Relaxed surfaces of KMg9Sc9B30 (P31m)

Miller indices refer to the conventional cell with roughly a = 5.4 Å, c = 24.1 Å. A slab's termination, or an adsorbate's site, needn't be the most stable one. Unless it was free, the lattice is the bulk crystal's, which may come from another functional.

A (20-21) slab (150 B, 5 K, 45 Mg and 45 Sc atoms), relaxed in r2SCAN+rVV10 with the first 96 atoms held:
245
Lattice="5.408 0 0 2.704 48.7737 0 0 0 28.1033" pbc="T T F"
B 2.704 25.737 11.826
B 6.309 25.739 11.826
Mg 7.214 41.455 11.774
Mg 1.803 10.124 11.888
Sc 4.507 27.435 11.99
B 3.605 11.887 12.058
B 5.408 11.887 12.058
K 5.408 44.918 12.108
Sc 1.803 13.611 12.224
B 2.704 29.206 12.161
B 6.309 29.206 12.161
Sc 4.507 30.974 12.331
B 3.605 15.324 12.39
B 5.408 15.325 12.39
Mg 7.214 48.38 12.442
Mg 1.801 16.994 12.548
B 2.704 32.676 12.495
B 6.309 32.676 12.495
B 0.902 1.277 12.603
B 2.704 1.279 12.603
Mg 4.507 34.436 12.665
Sc 4.507 2.973 12.767
B 2.704 36.198 12.835
B 6.309 36.199 12.835
B 0.901 4.744 12.938
B 2.704 4.744 12.938
Sc 4.507 37.923 13.002
Sc 4.507 6.512 13.108
Mg 1.801 23.918 13.216
B 2.704 39.637 13.167
B 6.309 39.636 13.166
B 0.901 8.214 13.272
B 2.704 8.214 13.272
Mg 4.505 41.305 13.33
Mg 4.507 9.974 13.442
B 3.605 25.589 13.38
B 5.408 25.588 13.38
Sc 1.803 27.285 13.543
B 0.901 11.737 13.612
B 2.704 11.737 13.612
B 3.605 29.056 13.715
B 5.408 29.056 13.715
Sc 4.507 13.461 13.779
B 0.902 15.174 13.944
B 2.704 15.171 13.943
Sc 1.803 30.824 13.885
B 3.605 32.526 14.049
B 5.408 32.526 14.049
Mg 4.505 48.229 13.999
Mg 4.51 16.844 14.105
B 3.605 1.127 14.157
B 5.408 1.126 14.157
Mg 7.211 34.286 14.219
Sc 1.803 2.823 14.321
K 2.704 20.306 14.439
B 3.605 36.049 14.389
B 5.408 36.049 14.389
B 3.605 4.595 14.491
B 5.408 4.595 14.492
Sc 7.211 37.773 14.555
Sc 1.803 6.363 14.662
B 3.605 39.486 14.721
B 5.408 39.487 14.721
B 3.605 8.064 14.826
B 5.408 8.064 14.826
Mg 4.51 23.768 14.773
B 2.704 25.441 14.934
B 6.31 25.439 14.934
Mg 7.209 41.156 14.879
Mg 1.803 9.825 14.996
Sc 4.507 27.135 15.098
B 3.605 11.587 15.166
B 5.408 11.587 15.166
Sc 1.803 13.312 15.333
B 2.704 28.906 15.269
B 6.309 28.906 15.269
Sc 4.507 30.674 15.439
B 3.605 15.024 15.497
B 5.408 15.025 15.498
Mg 7.209 48.08 15.547
B 2.704 32.376 15.603
B 6.309 32.376 15.603
B 0.901 0.977 15.711
B 2.704 0.976 15.711
Mg 1.801 16.694 15.661
Mg 4.507 34.136 15.773
Sc 4.507 2.674 15.874
B 2.704 35.899 15.943
B 6.309 35.899 15.943
B 0.901 4.445 16.046
B 2.704 4.445 16.045
Sc 4.507 37.623 16.109
Sc 4.507 6.213 16.216
Mg 1.801 23.618 16.33
B 2.704 39.333 16.274
B 6.31 39.336 16.275
Mg 1.803 0.393 7.521
Sc 1.803 3.458 7.992
B 3.699 1.591 8.075
B 5.313 1.589 8.075
Sc 1.803 6.981 8.33
B 3.696 5.168 8.405
B 5.318 5.168 8.405
Mg 4.511 24.636 8.356
Mg 1.803 10.435 8.726
B 3.715 8.691 8.802
B 5.298 8.691 8.802
B 2.608 25.917 8.85
Sc 4.508 27.759 8.781
B 6.409 25.918 8.851
Sc 1.804 13.883 9.038
B 3.717 12.133 9.131
B 5.297 12.133 9.131
Sc 4.507 31.299 9.13
Mg 1.809 17.081 9.207
B 2.61 29.477 9.186
B 6.404 29.477 9.187
B 3.702 15.723 9.44
B 5.31 15.731 9.443
Mg 7.203 48.589 9.38
B 0.925 1.606 9.488
B 2.68 1.609 9.489
Mg 4.507 34.749 9.5
B 2.591 33.009 9.575
B 6.422 33.009 9.575
Sc 4.507 3.264 9.67
B 0.921 5.04 9.798
B 2.684 5.04 9.798
Sc 4.507 38.163 9.788
B 2.595 36.444 9.91
B 6.419 36.444 9.911
Mg 4.508 41.307 9.897
Sc 4.507 6.765 10.024
B 0.92 8.502 10.142
B 2.686 8.502 10.142
K 5.258 20.677 10.113
Mg 1.808 24.126 10.122
B 2.613 39.981 10.186
B 6.403 39.981 10.187
B 3.629 25.914 10.261
B 5.387 25.917 10.262
Mg 4.507 10.272 10.386
Sc 1.804 27.584 10.446
B 0.919 12.061 10.495
B 2.688 12.06 10.495
B 3.627 29.356 10.575
B 5.387 29.356 10.575
Sc 4.507 13.799 10.693
B 0.926 15.448 10.822
B 2.68 15.447 10.822
Sc 1.803 31.083 10.795
B 3.624 32.814 10.92
B 5.389 32.814 10.92
Mg 4.509 48.542 10.854
B 3.61 1.439 11.059
B 5.402 1.435 11.058
Mg 4.492 17.215 11.06
Sc 1.802 3.143 11.206
Mg 7.211 34.585 11.161
B 3.624 36.362 11.272
B 5.39 36.362 11.272
B 3.608 4.887 11.389
B 5.406 4.887 11.389
Sc 1.803 6.656 11.537
Sc 7.211 38.095 11.477
Mg 4.504 24.073 11.632
B 3.633 39.755 11.588
B 5.382 39.752 11.588
B 3.618 8.354 11.728
B 5.395 8.354 11.728
B 0.915 7.908 16.368
B 2.691 7.908 16.368
Mg 4.507 9.674 16.539
B 3.625 25.321 16.513
B 5.383 25.319 16.513
Mg 4.508 41.013 16.481
K 7.771 44.509 16.536
Sc 1.8 27.005 16.637
B 0.917 11.442 16.707
B 2.689 11.442 16.707
Sc 4.507 13.147 16.887
B 3.626 28.756 16.853
B 5.386 28.756 16.854
B 0.908 14.878 17.037
B 2.698 14.88 17.036
Sc 1.802 30.494 16.966
Mg 4.514 47.832 17.066
B 3.624 32.214 17.176
B 5.389 32.214 17.176
B 3.631 0.852 17.279
B 5.384 0.855 17.279
Mg 4.505 16.551 17.256
Mg 7.211 33.999 17.279
Sc 1.803 2.523 17.412
B 3.623 35.767 17.51
B 5.39 35.767 17.51
B 3.628 4.284 17.628
B 5.386 4.284 17.628
Sc 7.211 37.515 17.646
Sc 1.803 6.021 17.738
B 3.631 39.162 17.845
B 5.382 39.164 17.845
B 2.602 25.094 17.908
B 6.401 25.086 17.909
B 3.624 7.749 17.951
B 5.39 7.749 17.951
Mg 1.803 9.531 18.048
Mg 7.214 40.913 17.967
Mg 4.486 23.695 18.134
B 2.61 28.614 18.241
B 6.402 28.614 18.242
B 3.62 11.306 18.28
B 5.394 11.306 18.28
K 5.895 20.096 18.302
Sc 4.504 26.858 18.317
Sc 1.804 13.057 18.421
B 2.591 32.149 18.534
B 6.422 32.149 18.534
B 3.63 14.694 18.607
B 5.386 14.689 18.607
Sc 4.506 30.387 18.645
B 0.999 0.581 18.66
B 2.61 0.581 18.661
Mg 1.804 16.481 18.743
Mg 4.507 33.842 18.94
B 2.594 35.589 18.861
B 6.419 35.589 18.861
Mg 7.214 48 18.899
B 0.991 4.143 19.019
B 2.615 4.143 19.019
Sc 4.508 2.373 19.098
B 1.011 7.676 19.302
B 2.594 7.676 19.302
Sc 4.506 37.249 19.304
B 2.61 39.142 19.262
B 6.403 39.144 19.261
Sc 4.507 5.907 19.438
B 1.014 11.116 19.631
B 2.593 11.116 19.631
Mg 4.507 9.373 19.706
Mg 4.505 40.324 19.837
B 0.999 14.696 20.022
B 2.61 14.699 20.023
Sc 4.508 12.814 20.061
Mg 4.512 15.941 20.534
